Relaxed crystal structures

Sc3FeC4 (Immm), relaxed in r2SCAN:
{"group": "Immm", "cell": {"a": 3.429, "b": 4.368, "c": 11.973}, "sites": [["Fe", "2a", 0, 0, 0], ["Sc", "2c", 0.5, 0.5, 0], ["Sc", "4j", 0.5, 0, 0.1886], ["C", "8l", 0, 0.334, 0.1242]]}

Hf3TaC4 (Pm-3m), relaxed in r2SCAN:
{"group": "Pm-3m", "cell": {"a": 4.589}, "sites": [["Ta", "1a", 0, 0, 0], ["Hf", "3c", 0, 0.5, 0.5], ["C", "1b", 0.5, 0.5, 0.5], ["C", "3d", 0.5, 0, 0]]}

Ti7WC8 (Fm-3m), relaxed in r2SCAN:
{"group": "Fm-3m", "cell": {"a": 8.652}, "sites": [["W", "4a", 0, 0, 0], ["Ti", "4b", 0.5, 0.5, 0.5], ["Ti", "24d", 0, 0.25, 0.25], ["C", "24e", 0.2487, 0, 0], ["C", "8c", 0.25, 0.25, 0.25]]}

Ti7WC8 (P4332), relaxed in r2SCAN:
{"group": "P4_332", "cell": {"a": 8.652}, "sites": [["W", "4b", 0.625, 0.625, 0.625], ["Ti", "4a", 0.125, 0.125, 0.125], ["Ti", "12d", 0.125, 0.6244, 0.6256], ["Ti", "12d", 0.125, 0.3757, 0.8743], ["C", "8c", 0.3752, 0.3752, 0.3752], ["C", "24e", 0.1239, 0.3748, 0.1248]]}

Ti7WC8 (P63/mmc), relaxed in r2SCAN:
{"group": "P6_3/mmc", "cell": {"a": 3.05, "c": 40.225}, "sites": [["Ti", "2a", 0, 0, 0], ["C", "4f", "1/3", "2/3", 0.0312], ["Ti", "4f", "2/3", "1/3", 0.062], ["C", "4e", 0, 0, 0.0935], ["Ti", "4f", "1/3", "2/3", 0.1242], ["C", "4f", "2/3", "1/3", 0.1559], ["Ti", "4e", 0, 0, 0.1868], ["C", "4f", "1/3", "2/3", 0.2183], ["W", "2d", "2/3", "1/3", 0.25]]}
